Relaxed surfaces of Zn2TeSb2Sn (R3m)

Miller indices refer to the conventional cell with roughly a = 4.4 Å, c = 32.5 Å. A slab's termination, or an adsorbate's site, needn't be the most stable one. Unless it was free, the lattice is the bulk crystal's, which may come from another functional.

A (0001) slab (2 Sb, 1 Sn, 1 Te and 2 Zn atoms), relaxed in r2SCAN+rVV10 with the first 2 atoms held:
6
Lattice="4.3903 0 0 -2.1952 3.8021 0 0 0 22.3462" pbc="T T F"
Sb 0 2.535 10.628
Sn 0 0 11.925
Te 0 0 7.184
Zn 0 2.535 7.783
Sb 0 0 14.763
Zn 0 2.535 14.791

A (01-12) slab (16 Sb, 8 Sn, 8 Te and 16 Zn atoms), relaxed in r2SCAN+rVV10 with the first 18 atoms held:
48
Lattice="8.7806 0 0 0 11.1083 0 0 0 28.0426" pbc="T T F"
Te 2.195 1.825 11.469
Te 6.585 1.825 11.469
Sn 2.195 6.484 12.561
Sn 6.585 6.484 12.561
Zn 0 2.306 12.884
Zn 4.39 2.306 12.884
Sb 2.195 9.18 13.193
Sb 6.585 9.18 13.193
Sb 0 4.932 13.499
Sb 4.39 4.932 13.499
Zn 0 9.389 14.544
Zn 4.39 9.389 14.544
Te 0 0.957 15.171
Te 4.39 0.957 15.171
Sn 0 5.616 16.263
Sn 4.39 5.616 16.263
Zn 2.195 1.439 16.586
Zn 6.585 1.439 16.586
Te 0 2.946 7.715
Te 4.39 2.956 7.713
Zn 0 0.565 8.35
Zn 4.39 0.572 8.334
Sn 0 7.059 8.294
Sn 4.39 7.051 8.295
Zn 2.195 3.334 9.243
Zn 6.585 3.334 9.243
Sb 0 9.573 9.682
Sb 4.39 9.58 9.662
Sb 2.193 5.911 9.794
Sb 6.588 5.911 9.794
Zn 2.201 10.33 10.843
Zn 6.579 10.33 10.843
Sb 4.39 8.323 16.862
Sb 0 8.299 16.982
Sb 2.204 4.084 17.22
Sb 6.577 4.084 17.22
Zn 2.23 8.467 18.346
Zn 6.551 8.467 18.346
Te 2.152 0.111 18.852
Te 6.629 0.111 18.852
Zn 4.39 1.242 19.652
Zn 0 1.451 19.693
Sn 2.329 4.696 20.022
Sn 6.452 4.696 20.022
Sb 2.946 7.379 20.633
Sb 5.834 7.379 20.633
Sb 0 3.553 21.199
Sb 4.39 3.215 21.26

A (10-11) slab (8 Sb, 4 Sn, 4 Te and 8 Zn atoms), relaxed in r2SCAN+rVV10 with the first 12 atoms held:
24
Lattice="4.3903 0 0 -2.1952 10.8892 0 0 0 27.6547" pbc="T T F"
Sb 2.195 10.692 10.916
Sn 2.195 7.942 11.239
Te 2.195 3.189 11.796
Zn 2.195 0.459 12.116
Sb 0 6.801 12.648
Zn 0 4.123 12.962
Sb 2.195 0.246 14.693
Sn 0 8.384 15.015
Te 0 3.631 15.572
Zn 0 0.901 15.892
Sb 2.195 7.243 16.425
Zn 2.195 4.565 16.738
Sn 0 7.346 7.334
Te 0 3.003 7.915
Sb 0 10.028 8.065
Zn 0 0.465 8.193
Sb 2.195 6.373 8.909
Zn 2.195 3.704 9.173
Sb 0 0.494 18.497
Sn 2.195 8.619 18.912
Zn 2.195 1.494 19.179
Te 2.195 4.111 19.378
Zn 0 5.51 19.78
Sb 0 7.939 20.564

A (1 0 -1 10) slab (20 Sb, 10 Sn, 10 Te and 20 Zn atoms), relaxed in r2SCAN+rVV10 with the first 22 atoms held:
60
Lattice="8.7806 0 0 0 16.6611 0 0 0 26.2588" pbc="T T F"
Sb 2.195 5.023 11.056
Sb 6.585 5.023 11.056
Sn 2.195 7.793 11.715
Sn 6.585 7.793 11.715
Sb 0 12.483 12.076
Sb 4.39 12.483 12.076
Zn 2.195 13.779 12.51
Zn 6.585 13.779 12.51
Te 0 1.795 12.887
Te 4.39 1.795 12.887
Zn 2.195 3.273 13.107
Zn 6.585 3.273 13.107
Sb 0 7.915 13.524
Sb 4.39 7.915 13.524
Sn 0 10.686 14.183
Sn 4.39 10.686 14.183
Sb 2.195 15.375 14.544
Sb 6.585 15.375 14.544
Zn 0 0.01 14.978
Zn 4.39 0.01 14.978
Te 2.195 4.687 15.355
Te 6.585 4.687 15.355
Sb 0.008 6.516 7.123
Sb 4.387 6.53 7.131
Te 0.024 12.792 7.863
Te 4.364 12.793 7.863
Zn 2.192 7.595 7.982
Zn 6.595 7.579 7.99
Sb 5.125 2.081 8.374
Sb 8.044 2.081 8.355
Zn 6.584 13.827 8.721
Zn 2.194 13.929 8.756
Sn 4.438 4.698 9.238
Sn 8.733 4.692 9.237
Sb 2.193 9.639 9.62
Sb 6.582 9.635 9.615
Zn 4.39 11.048 9.87
Zn 8.776 11.047 9.869
Zn 4.482 0.607 10.457
Zn 8.686 0.629 10.452
Te 2.191 15.807 10.529
Te 6.588 15.608 10.588
Zn 0.004 6.161 15.593
Zn 4.384 6.163 15.599
Sb 2.201 10.847 15.95
Sb 6.587 10.968 15.974
Sn 2.103 13.612 16.741
Sn 6.612 13.773 16.844
Zn 2.217 2.646 16.918
Zn 6.76 2.644 17.002
Sb 4.458 1.511 17.224
Sb 0.1 1.318 17.254
Zn 2.195 8.624 17.323
Zn 6.59 8.71 17.296
Te 4.414 7.423 17.91
Te 8.762 7.415 17.908
Sb 4.357 13.505 18.582
Sn 3.287 16.108 18.621
Sb 0.025 13.562 18.651
Sn 0.534 16.321 19.553
